Relaxed point defects in Bi2O3 (P-421c)

Each is one defect in a periodic cell, named by the atoms that it adds and removes. Nearby atoms may have rearranged, and its site needn't be the most stable one. Unless it was free, the lattice is the bulk crystal's, which may come from another functional.

Ti in place of one Bi atom (Bi23O36Ti, charge +1), loosely relaxed in r2SCAN:
60
Lattice="0 7.8511 5.6365 7.8511 0 5.6365 7.8511 7.8511 -5.6365" pbc="T T T"
O 6.433 6.195 -2.564
O 9.17 9.525 -2.475
O 11.779 7.836 -2.334
Bi 5.97 8.126 -1.57
Bi 5.933 4.157 -1.434
Bi 9.831 11.63 -1.297
Bi 9.972 7.518 -1.241
O 7.888 11.798 -0.475
O 10.459 5.556 -0.268
O 5.671 5.324 0.336
O 1.65 2.096 0.413
O 4.062 7.808 0.429
O 11.824 7.863 0.451
O 10.125 10.418 0.454
Bi 4.166 9.729 1.347
Bi 12.05 9.797 1.312
Bi 7.72 5.843 1.398
Bi 3.764 5.943 1.425
Bi 8.043 9.879 1.419
Bi 7.738 13.686 1.383
Bi 4.025 1.833 1.49
Bi 11.672 5.984 1.475
Bi 11.628 13.82 1.55
Ti 0.339 2.201 1.786
O 14.414 9.13 2.126
O 7.969 3.943 2.348
O 7.903 11.785 2.339
O 6.025 1.505 2.383
O 1.691 6.344 2.55
O 9.634 6.48 2.485
O 6.156 9.396 2.579
O 9.549 14.204 2.662
O 6.6 6.313 3.155
O 11.896 7.92 3.228
O 9.19 9.466 3.176
O 3.907 7.845 3.294
Bi 5.915 4.277 4.125
Bi 9.714 11.504 4.149
Bi 5.843 0.334 4.185
Bi 13.859 12.089 4.191
Bi 9.553 3.482 4.31
Bi 2.018 7.588 4.268
Bi 10.01 7.611 4.251
Bi 5.752 8.168 4.29
O 5.022 2.351 5.044
O 7.837 11.716 5.142
O 7.696 3.911 5.189
O 13.162 10.162 5.224
O 4.975 10.182 5.263
O 10.381 5.469 5.384
O 2.475 5.559 5.497
O 5.562 5.372 5.918
O 10.074 10.293 5.909
O 13.525 13.277 5.896
O 3.904 7.817 6.151
Bi 8.048 9.927 6.937
Bi 7.683 5.817 6.961
O 7.912 3.934 7.966
O 6.445 6.273 8.659
O 9.035 9.404 8.772

Ti in place of one Bi atom (Bi23O36Ti, charge +1), loosely relaxed in HSE06:
60
Lattice="0 7.8511 5.6365 7.8511 0 5.6365 7.8511 7.8511 -5.6365" pbc="T T T"
O 6.458 6.193 -2.528
O 9.157 9.535 -2.472
O 11.777 7.822 -2.331
Bi 5.978 8.139 -1.598
Bi 5.933 4.164 -1.405
Bi 9.968 7.502 -1.265
Bi 9.819 11.621 -1.286
O 7.889 11.805 -0.478
O 10.46 5.571 -0.285
O 1.621 2.118 0.429
O 5.663 5.311 0.352
O 4.055 7.812 0.437
O 11.804 7.868 0.451
O 10.14 10.433 0.459
Bi 4.188 9.722 1.328
Bi 12.062 9.791 1.294
Bi 7.696 5.836 1.421
Bi 3.747 5.95 1.403
Bi 8.058 9.885 1.439
Bi 7.722 13.677 1.408
Bi 4.045 1.819 1.478
Bi 11.65 5.993 1.451
Bi 11.604 13.818 1.52
Ti 0.339 2.21 1.803
O 14.422 9.138 2.13
O 7.969 3.944 2.338
O 7.894 11.779 2.339
O 6.023 1.477 2.374
O 1.683 6.372 2.526
O 9.628 6.499 2.468
O 6.166 9.364 2.559
O 9.548 14.211 2.639
O 6.586 6.298 3.16
O 11.906 7.917 3.231
O 9.2 9.473 3.183
O 3.905 7.851 3.305
Bi 5.905 4.293 4.149
Bi 5.829 0.329 4.167
Bi 2.019 7.585 4.239
Bi 10.026 7.599 4.231
Bi 9.703 11.489 4.163
Bi 13.864 12.095 4.215
Bi 9.537 3.474 4.328
Bi 5.746 8.174 4.275
O 5.06 2.339 5.058
O 7.833 11.707 5.139
O 7.689 3.927 5.165
O 13.178 10.163 5.225
O 5.012 10.17 5.277
O 10.399 5.476 5.363
O 2.487 5.56 5.462
O 5.551 5.36 5.933
O 10.078 10.317 5.924
O 13.519 13.259 5.92
O 3.899 7.814 6.156
Bi 7.668 5.812 6.987
Bi 8.067 9.937 6.952
O 7.894 3.932 7.957
O 6.467 6.265 8.687
O 9.053 9.418 8.772

Ti in place of one Bi atom (Bi23O36Ti, atomic moments summing to 0.6 μB), loosely relaxed in HSE06:
60
Lattice="0 7.8511 5.6365 7.8511 0 5.6365 7.8511 7.8511 -5.6365" pbc="T T T"
O 6.445 6.183 -2.529
O 9.204 9.52 -2.464
O 11.782 7.816 -2.321
Bi 5.973 8.122 -1.57
Bi 5.933 4.142 -1.419
Bi 9.83 11.637 -1.279
Bi 9.965 7.503 -1.243
O 7.9 11.838 -0.472
O 5.376 10.169 -0.362
O 10.433 5.563 -0.237
O 5.647 5.318 0.323
O 1.62 2.143 0.42
O 4.081 7.815 0.444
O 11.79 7.871 0.456
O 10.152 10.441 0.468
Bi 12.07 9.791 1.309
Bi 7.708 5.837 1.403
Bi 3.763 5.952 1.405
Bi 4.189 9.723 1.353
Bi 8.045 9.88 1.431
Bi 7.723 13.679 1.419
Bi 4.051 1.836 1.491
Bi 11.641 6.008 1.497
Bi 11.63 13.823 1.517
Ti 0.359 2.196 1.821
O 14.452 9.117 2.14
O 7.961 3.942 2.345
O 7.888 11.782 2.342
O 6.024 1.466 2.384
O 9.598 6.508 2.493
O 1.679 6.341 2.566
O 6.179 9.369 2.585
O 9.55 14.184 2.669
O 6.536 6.31 3.11
O 11.902 7.93 3.238
O 9.208 9.485 3.171
O 3.893 7.859 3.304
Bi 5.913 4.298 4.119
Bi 5.833 0.314 4.175
Bi 2.014 7.599 4.245
Bi 9.712 11.505 4.159
Bi 13.867 12.093 4.228
Bi 9.533 3.506 4.311
Bi 9.983 7.635 4.261
Bi 5.758 8.137 4.29
O 5.091 2.348 5.077
O 7.837 11.696 5.135
O 7.696 3.999 5.157
O 5.036 10.171 5.301
O 10.37 5.469 5.397
O 2.486 5.565 5.481
O 5.538 5.442 5.86
O 10.102 10.277 5.889
O 13.506 13.266 5.933
O 3.879 7.834 6.168
Bi 8.066 9.901 6.93
Bi 7.694 5.824 6.975
O 7.885 3.905 7.975
O 6.444 6.264 8.673
O 9.072 9.408 8.76
